Relaxed structures from a DFT study of the Σ41 (443)[1-10] symmetric tilt grain boundary in CsCl-type RuAl

They can include metastable forms and reference structures, such as a clean host or a free molecule. Learned potentials proposed many of the starting structures, and made any amorphous part.

One form of the boundary (52 Al and 52 Ru atoms), relaxed in r2SCAN:
104
Lattice="4.2186 0 0 -2.1093 13.5063 0 0 0 24.8546" pbc="T T T"
Al 1.055 3.149 0.013
Ru -1.055 11.696 0.427
Al -1.055 6.753 0.565
Ru 3.164 1.81 0.703
Al 1.055 10.357 1.118
Ru 1.055 5.452 1.252
Al 1.055 0.51 1.512
Ru -1.055 9.051 1.787
Al 3.164 4.117 1.875
Ru 1.055 12.672 2.239
Al 1.055 7.741 2.489
Ru 1.055 2.84 2.615
Al -1.055 11.362 2.939
Al 3.164 1.509 3.138
Ru 3.164 6.403 3.112
Ru 1.055 9.994 3.753
Al 1.055 5.161 3.859
Ru 1.055 0.161 4.234
Al -1.055 8.638 4.262
Ru 3.164 3.766 4.451
Al 1.055 12.216 4.766
Al 1.055 2.566 5.145
Ru 1.055 7.448 5.319
Al 3.164 6.021 5.51
Ru -1.055 10.891 5.511
Ru 3.164 1.083 5.635
Al 3.164 3.406 6.779
Ru 1.055 4.819 6.779
Ru -1.055 8.396 6.779
Al 1.055 9.835 6.779
Al -1.055 13.153 6.779
Ru 3.164 1.083 7.923
Al 3.164 6.021 8.048
Ru -1.055 10.891 8.047
Ru 1.055 7.448 8.239
Al 1.055 2.566 8.413
Al 1.055 12.216 8.792
Ru 3.164 3.766 9.107
Ru 1.055 0.161 9.325
Al -1.055 8.638 9.296
Al 1.055 5.161 9.699
Ru 1.055 9.994 9.805
Al 3.164 1.509 10.42
Ru 3.164 6.403 10.446
Al -1.055 11.362 10.619
Ru 1.055 2.84 10.943
Al 1.055 7.741 11.069
Ru 1.055 12.672 11.319
Al 3.164 4.117 11.683
Ru -1.055 9.051 11.771
Al 1.055 0.51 12.046
Ru 1.055 5.452 12.306
Al 1.055 10.357 12.441
Ru 3.164 1.81 12.855
Al -1.055 6.753 12.993
Ru -1.055 11.696 13.131
Al 1.055 3.149 13.545
Ru 1.055 8.054 13.68
Al 1.055 12.996 13.939
Ru 3.164 4.455 14.214
Al -1.055 9.389 14.303
Ru 1.055 0.834 14.667
Al 1.055 5.765 14.917
Ru 1.055 10.666 15.042
Al 3.164 2.144 15.366
Ru -1.055 7.103 15.539
Al -1.055 11.997 15.566
Ru 1.055 3.512 16.18
Al 1.055 8.345 16.286
Al 3.164 4.868 16.69
Ru 1.055 13.346 16.661
Ru -1.055 9.74 16.878
Al 1.055 1.29 17.194
Al 1.055 10.94 17.572
Ru 1.055 6.058 17.746
Ru 3.164 2.615 17.938
Al -1.055 7.486 17.938
Ru -1.055 12.423 18.062
Al 3.164 0.354 19.206
Al 1.055 3.671 19.206
Ru 3.164 5.111 19.206
Ru 1.055 8.687 19.206
Al -1.055 10.101 19.206
Ru -1.055 12.423 20.351
Ru 3.164 2.615 20.474
Al -1.055 7.486 20.475
Ru 1.055 6.058 20.666
Al 1.055 10.94 20.841
Al 1.055 1.29 21.219
Ru -1.055 9.74 21.534
Al 3.164 4.868 21.723
Ru 1.055 13.346 21.752
Al 1.055 8.345 22.127
Ru 1.055 3.512 22.232
Al -1.055 11.997 22.847
Ru -1.055 7.103 22.873
Al 3.164 2.144 23.047
Ru 1.055 10.666 23.371
Al 1.055 5.765 23.496
Ru 1.055 0.834 23.746
Al -1.055 9.389 24.11
Ru 3.164 4.455 24.198
Al 1.055 12.996 24.473
Ru 1.055 8.054 24.733

One form of the boundary (102 Al and 102 Ru atoms), relaxed in r2SCAN:
204
Lattice="8.4373 0 0 2.1093 13.5063 0 0 0 24.3335" pbc="T T T"
Al 4.221 2.713 0.157
Al 8.436 2.726 0.168
Ru 2.108 11.23 0.292
Ru 6.33 11.23 0.291
Al 2.111 6.308 0.572
Al 6.327 6.303 0.577
Ru 2.109 1.365 0.8
Ru 6.329 1.367 0.802
Al 4.219 9.926 0.958
Al 8.438 9.923 0.995
Ru 4.217 5.01 1.261
Ru 8.439 5.024 1.276
Al 4.216 0.047 1.478
Al 8.44 0.053 1.485
Ru 2.119 8.592 1.757
Ru 6.319 8.596 1.76
Al 2.108 3.686 2.013
Al 6.33 3.691 2.006
Ru 4.219 12.238 2.167
Ru 8.438 12.255 2.156
Al 4.219 7.282 2.444
Al 8.437 7.295 2.488
Ru 4.221 2.361 2.67
Ru 8.436 2.377 2.678
Al 2.106 10.911 2.768
Al 6.331 10.917 2.77
Ru 2.117 5.985 3.219
Ru 6.321 5.985 3.222
Al 2.108 1.075 3.389
Al 6.33 1.075 3.393
Ru 4.219 9.579 3.641
Ru 8.437 9.599 3.632
Al 4.218 4.628 3.765
Al 8.438 4.687 3.795
Ru 2.106 13.21 3.972
Ru 6.331 13.223 3.975
Al 2.098 8.224 4.329
Al 6.341 8.224 4.332
Ru 2.105 3.373 4.697
Ru 6.333 3.372 4.695
Al 4.22 11.97 4.728
Al 8.436 11.965 4.729
Al 4.218 1.949 5.116
Al 8.439 1.912 5.107
Ru 4.22 6.904 5.117
Ru 8.438 6.951 5.235
Ru 2.143 10.577 5.247
Ru 6.295 10.579 5.247
Al 2.098 5.668 5.822
Al 6.34 5.668 5.825
Ru 2.109 0.7 6.122
Ru 6.329 0.71 6.118
Al 8.438 9.278 6.135
Ru 4.219 9.119 6.199
Ru 8.437 4.115 6.339
Al 2.094 12.802 6.334
Al 6.344 12.801 6.331
Ru 4.219 4.21 6.357
Al 2.196 10.148 7.504
Al 6.241 10.145 7.501
Ru 4.218 1.607 7.584
Ru 8.438 1.619 7.588
Al 2.127 3.043 7.551
Al 6.31 3.043 7.553
Al 4.218 6.494 7.619
Ru 8.437 11.534 7.551
Ru 4.219 11.644 7.555
Al 8.438 6.303 7.651
Ru 2.053 7.758 7.969
Ru 6.384 7.757 7.969
Ru 4.217 4.127 8.834
Al 2.106 12.719 8.806
Al 6.331 12.722 8.802
Ru 8.438 4.047 8.876
Ru 6.329 0.647 9.007
Ru 2.109 0.659 9.01
Al 4.218 9.112 8.99
Al 8.438 9.149 9.029
Al 6.331 5.598 9.447
Al 2.105 5.6 9.455
Ru 2.106 10.45 9.798
Ru 6.331 10.453 9.793
Al 4.22 1.852 10.042
Al 8.435 1.808 10.056
Ru 4.218 6.831 10.082
Ru 8.437 6.837 10.077
Al 4.221 11.831 10.395
Al 8.435 11.831 10.394
Ru 2.105 3.29 10.463
Ru 6.331 3.287 10.457
Al 2.107 8.124 10.824
Al 6.329 8.127 10.818
Ru 2.11 13.094 11.164
Ru 6.327 13.109 11.155
Al 4.217 4.588 11.406
Al 8.438 4.605 11.408
Ru 4.218 9.48 11.549
Ru 8.437 9.481 11.563
Al 2.11 0.967 11.745
Al 6.327 0.966 11.745
Ru 2.114 5.889 12.033
Ru 6.321 5.892 12.016
Al 2.111 10.78 12.335
Al 6.325 10.793 12.323
Ru 4.217 2.276 12.458
Ru 8.438 2.276 12.459
Al 4.219 7.203 12.744
Al 8.436 7.198 12.739
Ru 4.217 12.139 12.969
Ru 8.438 12.142 12.967
Al 6.328 3.58 13.124
Al 2.109 3.583 13.162
Ru 2.107 8.482 13.443
Ru 6.329 8.496 13.428
Al 6.331 13.459 13.645
Al 2.106 13.453 13.651
Ru 4.228 4.911 13.927
Ru 8.427 4.914 13.924
Al 4.217 9.815 14.173
Al 8.439 9.82 14.18
Ru 2.109 1.251 14.323
Ru 6.328 1.268 14.334
Al 6.328 6.224 14.611
Al 2.109 6.211 14.655
Ru 2.111 11.13 14.845
Ru 6.326 11.145 14.836
Al 4.215 2.589 14.936
Al 8.44 2.595 14.934
Ru 4.226 7.522 15.389
Ru 8.43 7.522 15.386
Al 4.216 12.432 15.56
Al 8.439 12.431 15.556
Ru 2.11 3.907 15.799
Ru 6.327 3.927 15.808
Al 6.328 8.878 15.931
Al 2.109 8.819 15.962
Ru 4.215 0.284 16.142
Ru 8.44 0.296 16.139
Al 4.206 5.282 16.499
Al 8.449 5.283 16.495
Al 2.111 1.541 16.896
Al 6.326 1.536 16.895
Ru 4.213 10.134 16.861
Ru 8.442 10.134 16.863
Ru 6.327 6.603 17.284
Al 2.108 11.594 17.274
Al 6.329 11.557 17.283
Ru 4.252 2.927 17.414
Ru 8.404 2.929 17.414
Ru 2.109 6.556 17.402
Al 4.207 7.838 17.992
Al 8.449 7.839 17.988
Al 2.109 4.228 18.302
Ru 4.217 12.796 18.285
Ru 8.438 12.806 18.289
Ru 6.328 4.387 18.366
Al 4.203 0.705 18.498
Al 8.453 0.704 18.5
Ru 6.328 9.296 18.524
Ru 2.109 9.391 18.506
Ru 6.328 1.862 19.722
Ru 2.11 1.973 19.718
Al 4.306 3.361 19.668
Al 8.351 3.359 19.67
Al 4.237 10.463 19.719
Al 8.419 10.463 19.717
Al 6.328 7.012 19.786
Al 2.108 7.203 19.817
Ru 2.108 11.887 19.755
Ru 6.329 11.899 19.751
Ru 4.163 5.749 20.136
Ru 8.493 5.748 20.136
Al 4.215 0.785 20.969
Al 8.44 0.787 20.973
Ru 6.33 9.379 21.001
Ru 2.109 9.459 21.043
Al 2.109 4.358 21.196
Al 6.329 4.394 21.157
Ru 8.438 12.847 21.177
Ru 4.218 12.859 21.173
Al 4.215 7.908 21.614
Al 8.442 7.906 21.622
Ru 4.216 3.053 21.96
Ru 8.441 3.056 21.965
Ru 2.109 6.669 22.244
Ru 6.329 6.676 22.248
Al 2.111 11.699 22.223
Al 6.327 11.654 22.208
Al 2.112 1.675 22.561
Al 6.326 1.675 22.561
Ru 4.216 10.219 22.624
Ru 8.441 10.216 22.63
Al 4.217 5.38 22.984
Al 8.439 5.382 22.991
Ru 4.22 0.397 23.321
Ru 8.437 0.413 23.331
Al 2.109 8.901 23.575
Al 6.33 8.918 23.573
Ru 2.11 4.025 23.73
Ru 6.328 4.026 23.716
Al 4.22 12.54 23.912
Al 8.437 12.539 23.911
Ru 4.225 7.614 24.183
Ru 8.432 7.618 24.2

One form of the boundary (52 Al and 52 Ru atoms), relaxed in r2SCAN:
104
Lattice="4.2186 0 0 -2.1093 13.5063 0 0 0 24.761" pbc="T T T"
Al 1.055 5.46 0.127
Ru 1.055 0.492 0.341
Al -1.055 9.056 0.626
Ru 3.164 4.124 0.742
Al 1.055 12.609 1.099
Ru 1.055 7.772 1.314
Al 1.055 2.834 1.489
Ru -1.055 11.342 1.812
Al 3.164 6.449 1.874
Ru 3.164 1.44 2.06
Al 1.055 10.048 2.53
Ru 1.055 5.156 2.782
Al 1.055 0.128 2.923
Al 3.164 3.689 3.15
Ru -1.055 8.715 3.235
Ru 1.055 12.268 3.801
Al 1.055 7.484 3.885
Ru 1.055 2.492 4.17
Al -1.055 11.012 4.304
Al 3.164 1.092 4.403
Ru 3.164 5.944 4.373
Ru 3.164 3.43 5.598
Al 1.055 4.846 5.598
Al -1.055 8.248 5.598
Ru 1.055 9.761 5.598
Ru -1.055 13.449 5.598
Al 3.164 1.092 6.794
Ru 3.164 5.944 6.824
Al -1.055 11.012 6.893
Ru 1.055 2.492 7.027
Al 1.055 7.484 7.311
Ru 1.055 12.268 7.396
Al 3.164 3.689 8.047
Ru -1.055 8.715 7.962
Al 1.055 0.128 8.274
Ru 1.055 5.156 8.415
Al 1.055 10.048 8.666
Ru 3.164 1.44 9.137
Al 3.164 6.449 9.323
Ru -1.055 11.342 9.385
Al 1.055 2.834 9.708
Ru 1.055 7.772 9.883
Al 1.055 12.609 10.098
Ru 3.164 4.124 10.455
Al -1.055 9.056 10.571
Ru 1.055 0.492 10.856
Al 1.055 5.46 11.07
Ru 1.055 10.355 11.284
Al 3.164 1.829 11.654
Ru -1.055 6.753 11.789
Al -1.055 11.677 11.924
Ru 1.055 3.152 12.294
Al 1.055 8.046 12.508
Ru 1.055 13.014 12.721
Al 3.164 4.45 13.006
Ru -1.055 9.382 13.123
Al 1.055 0.897 13.479
Ru 1.055 5.734 13.694
Al 1.055 10.672 13.869
Ru 3.164 2.164 14.193
Al -1.055 7.057 14.254
Ru -1.055 12.066 14.441
Al 1.055 3.458 14.911
Ru 1.055 8.35 15.163
Al 1.055 13.379 15.304
Al -1.055 9.817 15.53
Ru 3.164 4.791 15.616
Ru 1.055 1.238 16.182
Al 1.055 6.023 16.266
Ru 1.055 11.015 16.551
Al 3.164 2.495 16.685
Ru -1.055 7.562 16.753
Al -1.055 12.414 16.783
Ru 3.164 0.057 17.979
Ru 1.055 3.746 17.979
Al 3.164 5.259 17.979
Al 1.055 8.66 17.979
Ru -1.055 10.076 17.979
Ru -1.055 7.562 19.205
Al -1.055 12.414 19.175
Al 3.164 2.495 19.273
Ru 1.055 11.015 19.407
Al 1.055 6.023 19.692
Ru 1.055 1.238 19.776
Ru 3.164 4.791 20.342
Al -1.055 9.817 20.428
Al 1.055 13.379 20.654
Ru 1.055 8.35 20.795
Al 1.055 3.458 21.047
Ru -1.055 12.066 21.517
Al -1.055 7.057 21.703
Ru 3.164 2.164 21.765
Al 1.055 10.672 22.089
Ru 1.055 5.734 22.264
Al 1.055 0.897 22.479
Ru -1.055 9.382 22.835
Al 3.164 4.45 22.952
Ru 1.055 13.014 23.237
Al 1.055 8.046 23.45
Ru 1.055 3.152 23.664
Al -1.055 11.677 24.034
Ru -1.055 6.753 24.169
Al 3.164 1.829 24.304
Ru 1.055 10.355 24.674

One form of the boundary (52 Al and 52 Ru atoms), relaxed in r2SCAN:
104
Lattice="4.2186 0 0 -2.1093 13.5063 0 0 0 24.7653" pbc="T T T"
Ru 2.109 11.203 0.025
Al 2.109 6.206 0.401
Ru 2.109 1.305 0.618
Al 0 9.897 0.724
Ru 0 4.923 1.133
Al 2.109 13.496 1.245
Ru 2.109 8.541 1.389
Al 2.109 3.621 1.872
Ru 0 12.199 1.949
Al 0 7.215 2.229
Ru 0 2.295 2.497
Al 2.109 10.853 2.542
Ru 2.109 5.903 3.068
Al 2.109 1 3.222
Ru 0 9.569 3.283
Al 0 4.584 3.599
Al 2.109 8.263 3.802
Ru 2.109 13.116 3.777
Al 0 11.878 4.543
Ru 2.109 3.359 4.716
Al 0 1.795 4.877
Ru 0 6.785 5.008
Ru 2.109 10.483 5.106
Al 0 9.27 5.809
Ru 2.109 0.605 5.994
Al 0 4.084 6.198
Ru 2.109 7.782 6.204
Al 2.109 12.702 6.176
Ru 2.109 5.292 6.698
Ru 0 1.628 7.331
Al 2.109 10.087 7.435
Ru 0 11.541 7.441
Al 0 6.58 7.57
Al 2.109 2.983 7.894
Ru 0 4.248 8.648
Ru 2.109 7.827 8.574
Al 2.109 12.802 8.689
Ru 2.109 0.652 8.96
Al 0 9.301 9.104
Al 2.109 5.47 9.437
Ru 2.109 10.529 9.762
Al 0 1.94 9.882
Ru 0 6.943 10.118
Al 0 11.907 10.38
Ru 2.109 3.248 10.534
Al 2.109 8.283 11.065
Ru 2.109 13.18 11.09
Al 0 4.601 11.229
Ru 0 9.605 11.638
Al 2.109 0.972 11.723
Ru 2.109 5.933 12
Al 2.109 10.897 12.331
Ru 0 2.303 12.408
Al 0 7.3 12.784
Ru 0 12.201 13.001
Al 2.109 3.609 13.106
Ru 2.109 8.583 13.516
Al 0 0.01 13.628
Ru 0 4.965 13.772
Ru 2.109 1.307 14.332
Al 0 9.885 14.254
Al 2.109 6.291 14.612
Al 0 2.654 14.925
Ru 2.109 11.211 14.879
Ru 0 7.603 15.451
Al 0 12.507 15.605
Ru 2.109 3.938 15.665
Al 2.109 8.922 15.982
Ru 0 0.39 16.16
Al 0 5.243 16.185
Al 2.109 1.628 16.925
Ru 0 10.148 17.099
Al 2.109 11.711 17.26
Ru 2.109 6.722 17.391
Ru 0 3.023 17.488
Al 2.109 4.236 18.192
Ru 0 12.901 18.377
Al 0 0.805 18.559
Ru 0 5.724 18.586
Al 2.109 9.422 18.581
Ru 0 8.214 19.081
Ru 2.109 11.878 19.713
Ru 2.109 1.965 19.824
Al 0 3.42 19.818
Al 2.109 6.927 19.953
Al 0 10.524 20.277
Ru 0 5.679 20.957
Ru 2.109 9.258 21.031
Al 0 0.705 21.072
Ru 0 12.854 21.342
Al 2.109 4.205 21.487
Al 0 8.036 21.819
Ru 0 2.977 22.145
Al 2.109 11.566 22.265
Ru 2.109 6.563 22.501
Al 2.109 1.599 22.762
Ru 0 10.258 22.917
Al 0 5.224 23.448
Ru 0 0.326 23.472
Al 2.109 8.905 23.611
Ru 2.109 3.901 24.02
Al 0 12.534 24.106
Ru 0 7.573 24.383
Al 0 2.61 24.713

The cleaved cell (52 Al and 52 Ru atoms, net moment 3 μB), relaxed in r2SCAN:
104
Lattice="4.2186 0 0 -2.1093 13.5063 0 0 0 37.8546" pbc="T T F"
Al 3.165 5.798 6.075
Ru 1.055 7.322 6.594
Al 3.165 3.383 7.192
Ru -1.054 8.307 7.314
Ru 1.055 4.872 7.534
Al 1.055 9.736 7.928
Ru 3.165 1.149 8.346
Al 3.165 6.065 8.627
Ru -1.054 10.96 8.59
Al 1.055 2.568 8.905
Ru 1.055 7.383 9.111
Al 1.055 12.245 9.331
Ru 3.165 3.78 9.621
Ru 1.055 0.17 9.822
Al -1.054 8.721 9.868
Al 1.055 5.103 10.31
Ru 1.055 9.992 10.499
Al 3.165 1.492 10.812
Ru 3.165 6.431 11.044
Al -1.054 11.358 11.125
Ru 1.055 2.81 11.477
Al 1.055 7.733 11.752
Ru 1.055 12.682 11.854
Al 3.165 4.117 12.191
Ru -1.054 9.064 12.368
Al 1.055 0.504 12.552
Ru 1.055 5.421 12.89
Al 1.055 10.364 13.053
Ru 3.165 1.805 13.331
Al -1.054 6.749 13.579
Ru -1.054 11.714 13.667
Al 1.055 3.131 14.086
Ru 1.055 8.051 14.291
Al 1.055 13.008 14.476
Ru 3.165 4.445 14.755
Al -1.054 9.399 14.885
Ru 1.055 0.833 15.193
Al 1.055 5.753 15.49
Ru 1.055 10.678 15.613
Al 3.165 2.136 15.878
Ru -1.054 7.096 16.121
Al -1.054 12.006 16.11
Ru 1.055 3.499 16.723
Al 1.055 8.346 16.873
Al 3.165 4.852 17.247
Ru 1.055 13.348 17.194
Ru -1.054 9.741 17.448
Al 1.055 1.281 17.721
Al 1.055 10.95 18.137
Ru 1.055 6.048 18.314
Ru 3.165 2.604 18.478
Al -1.054 7.479 18.513
Ru -1.054 12.425 18.609
Al 3.165 0.357 19.749
Al 1.055 3.652 19.731
Ru 3.165 5.095 19.776
Ru 1.055 8.686 19.773
Al -1.054 10.099 19.769
Ru -1.054 12.427 20.894
Ru 3.165 2.621 21.02
Al -1.054 7.475 21.046
Ru 1.055 6.051 21.231
Al 1.055 10.942 21.391
Al 1.055 1.305 21.748
Ru -1.054 9.734 22.091
Al 3.165 4.861 22.302
Ru 1.055 13.353 22.297
Al 1.055 8.337 22.687
Ru 1.055 3.516 22.798
Ru -1.054 7.098 23.448
Al -1.054 11.998 23.379
Al 3.165 2.165 23.62
Ru 1.055 10.662 23.916
Al 1.055 5.755 24.065
Ru 1.055 0.842 24.271
Al -1.054 9.379 24.659
Ru 3.165 4.468 24.798
Al 1.055 13.019 24.974
Ru 1.055 8.04 25.297
Al 1.055 3.149 25.421
Ru -1.054 11.694 25.811
Al 3.165 6.746 26.043
Ru 3.165 1.815 26.16
Al 1.055 10.332 26.504
Ru 1.055 5.441 26.668
Al 1.055 0.531 26.828
Ru -1.054 9.046 27.186
Al 3.165 4.105 27.336
Ru 1.055 12.688 27.553
Al 1.055 7.745 27.897
Ru 1.055 2.801 28.007
Al -1.054 11.36 28.308
Ru 3.165 6.379 28.631
Al 3.165 1.497 28.707
Ru 1.055 10.082 29.119
Al 1.055 5.067 29.207
Ru 1.055 0.182 29.341
Al -1.054 8.738 29.635
Ru 3.165 3.785 29.888
Al 1.055 12.41 30.113
Al 1.055 2.473 30.534
Ru -1.054 11.083 30.771
Ru 3.165 1.161 31.243
Al -1.054 13.39 31.779

The cleaved cell (52 Al and 52 Ru atoms, net moment 5.2 μB), relaxed in r2SCAN:
104
Lattice="4.2186 0 0 -2.1093 13.5063 0 0 0 37.8546" pbc="T T F"
Ru -1.054 8.348 6.572
Al -1.054 13.402 6.7
Al 1.055 9.846 6.977
Ru 3.165 1.176 7.285
Al 3.165 5.94 7.508
Ru -1.054 11.038 7.588
Ru 1.055 7.483 7.937
Al 1.055 2.461 7.955
Al 1.055 12.377 8.418
Ru 3.165 3.709 8.582
Al -1.054 8.755 8.957
Ru 1.055 0.156 9.136
Al 1.055 5.117 9.253
Ru 1.055 10.06 9.518
Al 3.165 1.442 9.843
Ru 3.165 6.398 9.959
Al -1.054 11.35 10.179
Ru 1.055 2.822 10.488
Al 1.055 7.721 10.65
Ru 1.055 12.652 10.969
Al 3.165 4.119 11.164
Ru -1.054 9.049 11.386
Al 1.055 0.541 11.673
Ru 1.055 5.427 11.853
Al 1.055 10.33 12.088
Ru 3.165 1.832 12.367
Al 3.165 6.734 12.528
Ru -1.054 11.712 12.715
Al 1.055 3.143 13.096
Ru 1.055 8.03 13.263
Al 1.055 13.03 13.547
Ru 3.165 4.455 13.746
Al -1.054 9.385 13.897
Ru 1.055 0.844 14.248
Al 1.055 5.75 14.474
Ru 1.055 10.672 14.637
Al 3.165 2.152 14.91
Ru -1.054 7.09 15.103
Al -1.054 12.003 15.15
Ru 1.055 3.509 15.734
Al 1.055 8.337 15.859
Al 3.165 4.855 16.24
Ru 1.055 13.352 16.232
Ru -1.054 9.734 16.456
Al 1.055 1.297 16.773
Al 1.055 10.942 17.16
Ru 1.055 6.047 17.313
Ru 3.165 2.618 17.507
Al -1.054 7.475 17.503
Ru -1.054 12.425 17.638
Al 3.165 0.357 18.776
Al 1.055 3.655 18.79
Ru 3.165 5.098 18.765
Ru 1.055 8.681 18.776
Al -1.054 10.095 18.781
Ru -1.054 12.421 19.925
Ru 3.165 2.607 20.05
Al -1.054 7.474 20.041
Ru 1.055 6.047 20.234
Al 1.055 10.936 20.416
Al 1.055 1.288 20.796
Ru -1.054 9.731 21.104
Al 3.165 4.855 21.291
Ru 1.055 13.343 21.327
Al 1.055 8.336 21.699
Ru 1.055 3.505 21.816
Ru -1.054 7.093 22.44
Al -1.054 11.989 22.404
Al 3.165 2.137 22.646
Ru 1.055 10.658 22.941
Al 1.055 5.764 23.053
Ru 1.055 0.825 23.318
Al -1.054 9.371 23.686
Ru 3.165 4.447 23.784
Al 1.055 13.002 24.023
Ru 1.055 8.055 24.307
Al 1.055 3.127 24.43
Ru -1.054 11.685 24.829
Al -1.054 6.752 25.001
Ru 3.165 1.801 25.195
Al 1.055 10.345 25.549
Ru 1.055 5.424 25.646
Al 1.055 0.487 25.931
Ru -1.054 9.05 26.237
Al 3.165 4.114 26.319
Ru 1.055 12.687 26.62
Al 1.055 7.723 26.877
Ru 1.055 2.784 27.028
Al -1.054 11.385 27.282
Ru 3.165 6.383 27.524
Al 3.165 1.464 27.753
Al 1.055 5.087 28.2
Ru 1.055 10.048 28.271
Ru 1.055 0.144 28.579
Al -1.054 8.602 28.744
Ru 3.165 3.76 28.827
Al 1.055 12.444 29.148
Ru 1.055 7.347 29.432
Al 1.055 2.484 29.577
Ru -1.054 11.022 29.697
Al 3.165 6.037 30.04
Ru 3.165 1.215 30.276
Ru 1.055 4.735 30.734
Al 3.165 3.497 31.282
